Relaxed structures: Fm-3m Al(110) on P-62m CaP(10-10)

4 cells of Al(110) on 1 of CaP(10-10), with [1-10] along [0001]; the film is strained by +1.4% and −4.1% in the plane and +1.9% along its normal. The learned potential PET-MAD placed the film on the substrate, for up to three pairs of terminations. DFT then relaxed up to 6 Å on each side of the interface, with the rest of the substrate held and the rest of the film rigid, and the same atoms of each slab alone.

The interface (Al36Ca24P24), relaxed in r2SCAN+rVV10:
84
Lattice="5.7042 0 0 0 7.626 0 0 0 51.2" pbc="T T F"
Ca 2.852 5.466 6.638
P 1.105 7.566 6.672
P 4.591 7.575 6.671
Ca 0.001 2.434 6.913
Ca 2.852 1.046 8.805
P 1.726 3.79 8.758
P 3.979 3.786 8.755
Ca 5.702 6.144 8.874
Ca 0 2.622 10.868
P 1.147 0 11.018
P 4.557 0 11.018
Ca 2.852 5.176 11.177
Ca 2.852 1.363 13.06
P 1.147 3.813 13.219
P 4.557 3.813 13.219
Ca 0 6.451 13.386
P 1.734 0 15.421
P 3.97 0 15.421
Ca 0 2.349 15.421
Ca 2.852 4.9 15.421
Ca 0 6.451 17.455
P 1.147 3.813 17.622
P 4.557 3.813 17.622
Ca 2.852 1.363 17.782
Ca 2.852 5.176 19.664
P 1.147 0 19.824
P 4.557 0 19.824
Ca 0 2.638 19.99
Ca 2.852 1.087 22.025
P 1.734 3.813 22.025
P 3.97 3.813 22.025
Ca 0 6.162 22.025
Ca 0 2.638 24.06
P 1.147 0 24.226
P 4.557 0 24.226
Ca 2.852 5.176 24.386
Ca 2.853 1.357 26.26
P 1.153 3.816 26.403
P 4.553 3.816 26.403
Ca 0.001 6.446 26.596
Ca 0.002 2.296 28.532
P 1.732 0.001 28.643
P 3.976 0.001 28.643
Ca 2.854 4.942 28.582
P 1.124 3.83 30.663
P 4.585 3.83 30.663
Ca 0.003 6.435 30.735
Ca 2.855 1.505 30.916
Al 1.445 3.855 33.059
Al 4.268 3.855 33.059
Al 1.429 0.01 33.321
Al 4.284 0.011 33.321
Al 0.005 2.026 34.511
Al 2.857 2.003 34.509
Al 0.004 5.653 34.519
Al 2.857 5.662 34.549
Al 1.426 0.026 36.029
Al 4.288 0.026 36.029
Al 1.432 3.827 36.077
Al 4.282 3.827 36.077
Al 0.005 1.914 37.492
Al 2.857 1.911 37.492
Al 0.005 5.749 37.49
Al 2.857 5.753 37.487
Al 1.431 0.019 38.943
Al 4.283 0.019 38.943
Al 1.431 3.832 38.943
Al 4.283 3.832 38.943
Al 0.007 1.923 40.395
Al 2.859 1.923 40.395
Al 0.007 5.736 40.395
Al 2.859 5.736 40.395
Al 1.434 0.018 41.802
Al 4.286 0.018 41.802
Al 1.434 3.831 41.802
Al 4.286 3.831 41.802
Al 0.009 1.924 43.271
Al 2.861 1.924 43.271
Al 0.009 5.737 43.271
Al 2.861 5.737 43.271
Al 1.436 0.018 44.642
Al 4.288 0.018 44.642
Al 1.436 3.831 44.642
Al 4.288 3.831 44.642

The strained slab of Fm-3m Al(110) alone (Al36), relaxed in r2SCAN+rVV10:
36
Lattice="5.7042 0 0 0 7.626 0 0 0 25.6" pbc="T T F"
Al 1.434 0.021 7.107
Al 4.286 0.021 7.107
Al 1.434 3.834 7.107
Al 4.286 3.834 7.107
Al 0.007 1.928 8.43
Al 2.86 1.928 8.43
Al 0.007 5.741 8.43
Al 2.86 5.741 8.43
Al 1.433 0.022 9.913
Al 4.285 0.022 9.913
Al 1.433 3.835 9.913
Al 4.285 3.835 9.913
Al 0.006 1.928 11.346
Al 2.858 1.928 11.346
Al 0.006 5.741 11.346
Al 2.858 5.741 11.346
Al 1.43 0.022 12.798
Al 4.282 0.022 12.798
Al 1.43 3.835 12.798
Al 4.282 3.835 12.798
Al 0.006 1.927 14.25
Al 2.858 1.927 14.25
Al 0.006 5.74 14.25
Al 2.858 5.74 14.25
Al 1.433 0.022 15.657
Al 4.285 0.022 15.657
Al 1.433 3.835 15.657
Al 4.285 3.835 15.657
Al 0.008 1.927 17.126
Al 2.86 1.927 17.126
Al 0.008 5.74 17.126
Al 2.86 5.74 17.126
Al 1.435 0.021 18.497
Al 4.287 0.021 18.497
Al 1.435 3.834 18.497
Al 4.287 3.834 18.497
